Relaxed surfaces of Y2IrGaW2O12 (P21)

Miller indices refer to the conventional cell with roughly a = 5.2 Å, b = 7.3 Å, c = 11.0 Å, beta = 90.9°. A slab's termination, or an adsorbate's site, needn't be the most stable one. Unless it was free, the lattice is the bulk crystal's, which may come from another functional.

A (10-3) slab with NH3 added as an adsorbate (6 Ga, 3 H, 6 Ir, 1 N, 72 O, 12 W and 12 Y atoms), relaxed in r2SCAN with the first 34 atoms held:
112
Lattice="7.3487 0 0 0 18.8533 0 0 0 24.3815" pbc="T T F"
O 4.475 5.072 6.525
O 3.164 15.907 6.484
O 5.561 9.286 6.907
O 0.126 2.176 7.001
O 3.405 2.29 6.985
O 0.406 7.723 6.995
O 3.393 7.699 7.164
O 7.177 11.334 7.252
O 3.903 11.421 7.397
O 1.669 18.844 7.406
Y 5.396 3.213 7.465
Ga 3.757 9.561 7.535
W 7.253 9.425 7.554
O 1.963 5.37 7.655
O 1.822 9.88 7.68
Ir 3.582 0.475 7.822
W 3.754 6.078 7.816
Y 5.491 12.893 7.802
O 5.518 15.226 7.805
W 0.02 0.511 7.929
O 5.493 0.951 7.894
Ir 0.113 6.078 8.068
W 3.579 15.79 8.141
Y 1.872 12.079 8.18
Y 1.884 3.193 8.314
O 5.524 6.575 8.381
Ga 7.276 15.726 8.441
O 0.288 13.78 8.496
O 3.388 13.842 8.471
O 6.862 17.615 8.459
O 4.103 17.497 8.68
O 1.79 16.089 8.801
O 3.981 4.121 8.893
O 7.064 4.204 8.978
O 6.925 9.202 9.293
O 3.208 1.25 9.531
O 0.464 1.283 9.489
O 4.195 9.254 9.49
O 3.394 6.457 9.814
O 0.283 6.425 9.993
O 5.517 13.155 9.993
O 0.472 11.774 10.13
O 3.16 11.776 10.261
Y 5.557 7.5 10.432
Ga 3.702 13.709 10.444
O 6.98 15.477 10.372
O 3.926 15.571 10.392
O 1.763 4.106 10.471
W 7.311 13.501 10.58
Y 5.441 17.218 10.676
Ir 3.678 4.684 10.775
O 1.909 9.426 10.841
W 7.3 4.506 10.896
O 1.767 14.023 10.899
O 5.424 0.664 10.959
W 3.641 10.192 11.001
O 5.572 5.273 11.056
Ir 0.018 10.017 11.112
Y 1.765 16.304 11.16
W 3.636 1.19 11.322
Ga 0.014 0.966 11.382
Y 1.887 7.217 11.449
O 5.449 10.59 11.421
O 0.219 17.96 11.488
O 3.277 18.063 11.466
O 6.826 2.901 11.601
O 4.131 2.927 11.729
O 1.818 1.538 11.842
O 3.98 8.275 11.924
O 7.088 8.242 12.079
O 4.151 13.358 12.305
O 6.908 13.409 12.344
O 0.534 5.449 12.392
O 3.256 5.536 12.576
O 0.349 10.545 13.003
O 3.4 10.479 12.954
O 5.411 17.467 13.089
O 0.405 16.068 13.235
O 3.938 0.915 13.329
O 3.157 15.913 13.307
O 7.031 0.842 13.398
Ga 3.524 17.815 13.36
O 1.883 8.094 13.502
Y 5.615 11.512 13.582
Y 5.537 2.64 13.655
W 7.189 17.752 13.734
W 3.701 14.167 13.83
Ir 3.806 8.612 13.86
Y 1.809 1.822 14.032
O 5.504 4.826 14.144
W 0.12 8.605 14.086
O 1.839 13.762 14.063
O 1.805 18.33 14.058
Ir 7.273 14.26 14.183
Ga 0.096 5.134 14.278
W 3.59 5.29 14.308
O 5.677 9.316 14.25
O 0.217 3.27 14.442
Y 1.744 11.485 14.419
O 5.302 14.719 14.441
O 3.514 3.366 14.59
O 7.092 6.976 14.714
O 3.846 12.518 14.794
O 1.891 5.39 14.94
O 4.093 6.959 14.935
O 7.113 12.392 14.952
O 0.86 9.607 15.373
O 6.807 17.644 15.419
N 0.218 14.993 16.057
H 7.185 15.946 16.128
H 1.203 15.027 16.306
H 7.095 14.37 16.708

A (10-3) slab (6 Ga, 6 Ir, 72 O, 12 W and 12 Y atoms), relaxed in r2SCAN with the first 34 atoms held:
108
Lattice="7.3487 0 0 0 18.8533 0 0 0 24.3815" pbc="T T F"
O 4.475 5.072 6.525
O 3.164 15.907 6.484
O 5.561 9.286 6.907
O 0.126 2.176 7.001
O 3.405 2.29 6.985
O 0.406 7.723 6.995
O 3.393 7.699 7.164
O 7.177 11.334 7.252
O 3.903 11.421 7.397
O 1.669 18.844 7.406
Y 5.396 3.213 7.465
Ga 3.757 9.561 7.535
W 7.253 9.425 7.554
O 1.963 5.37 7.655
O 1.822 9.88 7.68
Ir 3.582 0.475 7.822
W 3.754 6.078 7.816
Y 5.491 12.893 7.802
O 5.518 15.226 7.805
W 0.02 0.511 7.929
O 5.493 0.951 7.894
Ir 0.113 6.078 8.068
W 3.579 15.79 8.141
Y 1.872 12.079 8.18
Y 1.884 3.193 8.314
O 5.524 6.575 8.381
Ga 7.276 15.726 8.441
O 0.288 13.78 8.496
O 3.388 13.842 8.471
O 6.862 17.615 8.459
O 4.103 17.497 8.68
O 1.79 16.089 8.801
O 3.981 4.121 8.893
O 7.064 4.204 8.978
O 6.923 9.206 9.293
O 3.205 1.248 9.532
O 0.462 1.286 9.488
O 4.194 9.258 9.494
O 3.394 6.456 9.814
O 0.281 6.426 9.993
O 5.521 13.144 9.998
O 0.475 11.774 10.129
O 3.159 11.775 10.261
Y 5.555 7.495 10.433
Ga 3.702 13.709 10.446
O 6.977 15.478 10.356
O 3.929 15.567 10.388
O 1.763 4.106 10.471
W 7.319 13.51 10.546
Y 5.446 17.224 10.68
Ir 3.678 4.682 10.776
O 1.902 9.427 10.845
W 7.299 4.501 10.897
O 1.766 14.023 10.884
O 5.423 0.667 10.959
W 3.634 10.19 11.005
O 5.572 5.273 11.055
Ir 0.011 10.02 11.116
Y 1.766 16.316 11.161
W 3.634 1.188 11.325
Ga 0.015 0.959 11.387
Y 1.885 7.21 11.449
O 5.441 10.593 11.434
O 0.223 17.955 11.456
O 3.281 18.059 11.465
O 6.826 2.899 11.602
O 4.131 2.926 11.73
O 1.817 1.536 11.845
O 3.975 8.275 11.924
O 7.083 8.244 12.079
O 4.153 13.346 12.301
O 6.91 13.469 12.344
O 0.532 5.448 12.391
O 3.254 5.532 12.575
O 0.339 10.546 13.01
O 3.389 10.474 12.961
O 5.417 17.459 13.072
O 0.404 16.044 13.206
O 3.938 0.908 13.328
O 3.161 15.9 13.31
O 7.032 0.83 13.396
Ga 3.54 17.803 13.362
O 1.877 8.086 13.502
Y 5.589 11.476 13.605
Y 5.538 2.627 13.66
W 7.201 17.734 13.741
W 3.705 14.158 13.825
Ir 3.798 8.599 13.863
Y 1.806 1.803 14.041
O 1.834 13.725 13.995
O 1.808 18.312 14.037
O 5.503 4.817 14.142
W 0.117 8.594 14.088
Ir 7.273 14.218 14.081
Ga 0.095 5.122 14.279
W 3.589 5.277 14.307
O 5.669 9.299 14.258
O 0.219 3.26 14.438
Y 1.747 11.472 14.44
O 5.334 14.693 14.381
O 3.511 3.358 14.586
O 7.089 6.965 14.712
O 3.837 12.518 14.801
O 1.889 5.384 14.935
O 4.092 6.951 14.934
O 7.109 12.404 14.919
O 0.849 9.595 15.377
O 6.809 17.619 15.4
